Relaxed structures: P21/c MoO2(10-1) on Fm-3m ZrO2(110)

2 cells of MoO2(10-1) on 3 of ZrO2(110), with [010] along [001]; the film is strained by +4.4% and −3.2% in the plane and −1.5% along its normal. The learned potential PET-MAD placed the film on the substrate, for up to three pairs of terminations. DFT then relaxed up to 6 Å on each side of the interface, with the rest of the substrate held and the rest of the film rigid, and the same atoms of each slab alone.

The interface (20 Mo, 106 O and 33 Zr atoms), relaxed in r2SCAN+rVV10:
159
Lattice="0 5.0807 0 -10.7778 0 0 0 0 44.8" pbc="T T F"
O -8.981 1.227 6.642
O -5.389 1.227 6.642
O -1.796 1.227 6.642
O -8.982 3.863 6.642
O -5.389 3.863 6.642
O -1.797 3.863 6.642
Zr -7.184 5.079 6.906
Zr -3.592 5.079 6.906
Zr 0.001 5.079 6.906
Zr -8.98 2.539 8.296
Zr -5.387 2.539 8.296
Zr -1.795 2.539 8.296
O -7.184 1.272 8.479
O -3.592 1.272 8.479
O 0.001 1.272 8.479
O -10.776 3.796 8.478
O -7.184 3.796 8.478
O -3.591 3.796 8.478
Zr -7.186 0 10.346
Zr -3.593 0 10.346
Zr 0 0 10.346
O -8.981 1.271 10.273
O -5.388 1.271 10.273
O -1.796 1.271 10.273
O -8.981 3.819 10.273
O -5.389 3.819 10.273
O -1.796 3.819 10.273
O -7.185 1.27 12.061
O -3.593 1.27 12.061
O 0 1.27 12.061
Zr -8.982 2.54 12.061
Zr -5.389 2.54 12.061
Zr -1.796 2.54 12.061
O -7.185 3.811 12.061
O -3.593 3.811 12.061
O 0 3.811 12.061
Zr -7.185 0 13.858
Zr -3.593 0 13.858
Zr 0 0 13.858
O -8.982 1.27 13.858
O -5.389 1.27 13.858
O -1.796 1.27 13.858
O -8.982 3.811 13.858
O -5.389 3.811 13.858
O -1.796 3.811 13.858
O -7.185 1.27 15.654
O -3.593 1.27 15.654
O 0 1.27 15.654
Zr -8.982 2.54 15.654
Zr -5.389 2.54 15.654
Zr -1.796 2.54 15.654
O -7.185 3.811 15.654
O -3.593 3.811 15.654
O 0 3.811 15.654
Zr -7.185 0 17.45
Zr -3.593 0 17.45
Zr 0 0 17.45
O -8.982 1.27 17.45
O -5.389 1.27 17.45
O -1.796 1.27 17.45
O -8.982 3.811 17.45
O -5.389 3.811 17.45
O -1.796 3.811 17.45
O -7.185 1.27 19.247
O -3.593 1.27 19.247
O 0 1.27 19.247
Zr -8.982 2.54 19.247
Zr -5.389 2.54 19.247
Zr -1.796 2.54 19.247
O -7.185 3.811 19.247
O -3.593 3.811 19.247
O 0 3.811 19.247
O -8.961 0.961 20.741
Zr -7.232 0.037 20.974
O -1.822 1.101 20.987
O -5.405 1.168 21.03
O -1.814 3.697 21.023
Zr -10.736 0.006 21.084
O -5.468 3.706 21.123
Zr -3.58 5.031 21.057
O -8.833 3.603 21.285
O -10.667 1.723 22.267
O -7.291 1.414 22.738
O -3.564 1.388 22.671
Zr -1.736 2.435 22.701
Zr -5.394 2.401 22.774
O -3.571 3.84 22.95
O -0.11 4.027 23.072
Zr -9.105 2.684 23.196
O -7.103 3.743 23.688
O -9.202 0.844 24.127
O -1.596 0.9 24.07
O -5.338 0.853 24.166
Zr -3.447 0.082 24.554
Zr -7.255 0.414 24.701
Zr -0.11 4.944 25.023
O -9.503 3.37 25.305
O -1.813 3.772 25.536
O -4.548 3.876 25.758
O -3.217 1.414 26.103
O -6.116 1.848 26.206
O -0.417 1.408 26.335
O -8.386 0.963 26.436
Mo -9.653 2.428 27.136
Mo -4.388 2.641 27.103
Mo -1.944 2.522 27.153
Mo -7.323 2.277 27.566
O -0.38 3.612 27.981
O -8.551 3.654 28.239
O -3.15 3.678 28.23
O -5.844 3.526 28.251
O -4.562 1.08 28.467
O -9.893 1.141 28.592
O -1.88 1.056 28.574
O -7.275 0.908 28.788
Mo -0.396 5.005 29.494
Mo -3.312 0.013 29.625
Mo -5.702 4.983 29.59
Mo -8.777 5.031 29.723
O -7.23 3.996 30.622
O -1.829 3.998 30.567
O -10.015 3.861 30.691
O -4.541 3.913 30.74
O -0.524 1.346 30.88
O -5.891 1.361 30.887
O -8.665 1.44 31.016
O -3.265 1.488 30.983
Mo -7.154 2.511 31.914
Mo -1.765 2.511 31.914
Mo -10.119 2.444 32.043
Mo -4.73 2.444 32.043
O -8.611 3.48 33.021
O -3.223 3.48 33.021
O -5.968 3.555 33.138
O -0.579 3.555 33.138
O -7.287 1.042 33.253
O -1.899 1.042 33.253
O -10.03 0.933 33.367
O -4.641 0.933 33.367
Mo -8.537 4.972 34.278
Mo -3.148 4.972 34.278
Mo -6.103 5.024 34.371
Mo -0.714 5.024 34.371
O -9.989 3.987 35.451
O -4.601 3.987 35.451
O -7.346 3.945 35.552
O -1.957 3.945 35.552
O -8.674 1.304 35.756
O -3.285 1.304 35.756
O -6.002 1.38 35.823
O -0.613 1.38 35.823
Mo -9.969 2.534 36.625
Mo -4.58 2.534 36.625
Mo -7.418 2.498 36.707
Mo -2.029 2.498 36.707
O -5.971 2.822 37.915
O -0.582 2.822 37.915
O -8.728 2.576 38.077
O -3.339 2.576 38.077

The strained slab of P21/c MoO2(10-1) alone (20 Mo and 40 O atoms), relaxed in r2SCAN+rVV10:
60
Lattice="0 5.0807 0 -10.7778 0 0 0 0 25.6" pbc="T T F"
O -8.526 2.241 6.773
O -5.898 2.208 6.788
O -3.137 2.241 6.773
O -0.509 2.208 6.788
Mo -9.899 2.451 8.09
Mo -4.511 2.451 8.09
Mo -7.218 2.406 8.179
Mo -1.829 2.406 8.179
O -8.571 3.648 8.94
O -5.855 3.646 8.901
O -3.182 3.648 8.94
O -0.466 3.646 8.901
O -9.895 1.019 9.238
O -4.506 1.019 9.239
O -7.226 0.926 9.341
O -1.837 0.926 9.341
Mo -5.728 5.002 10.414
Mo -0.339 5.002 10.414
Mo -8.706 5.026 10.484
Mo -3.317 5.026 10.484
O -7.202 3.98 11.394
O -1.814 3.98 11.394
O -9.933 3.869 11.522
O -4.544 3.869 11.522
O -5.881 1.345 11.675
O -0.492 1.345 11.675
O -8.63 1.441 11.77
O -3.241 1.441 11.77
Mo -7.125 2.49 12.733
Mo -1.736 2.49 12.733
Mo -10.09 2.423 12.862
Mo -4.701 2.423 12.862
O -8.583 3.458 13.839
O -3.194 3.458 13.839
O -5.939 3.534 13.956
O -0.55 3.534 13.956
O -7.259 1.021 14.071
O -1.87 1.021 14.071
O -10.001 0.912 14.185
O -4.612 0.912 14.185
Mo -8.508 4.951 15.096
Mo -3.119 4.951 15.096
Mo -6.074 5.003 15.19
Mo -0.685 5.003 15.19
O -9.961 3.966 16.269
O -4.572 3.966 16.269
O -7.317 3.923 16.371
O -1.928 3.923 16.371
O -8.645 1.282 16.575
O -3.256 1.282 16.575
O -5.973 1.359 16.641
O -0.584 1.359 16.641
Mo -9.94 2.513 17.443
Mo -4.551 2.513 17.443
Mo -7.389 2.477 17.525
Mo -2.001 2.477 17.525
O -5.942 2.801 18.733
O -0.554 2.801 18.733
O -8.699 2.555 18.895
O -3.31 2.555 18.895
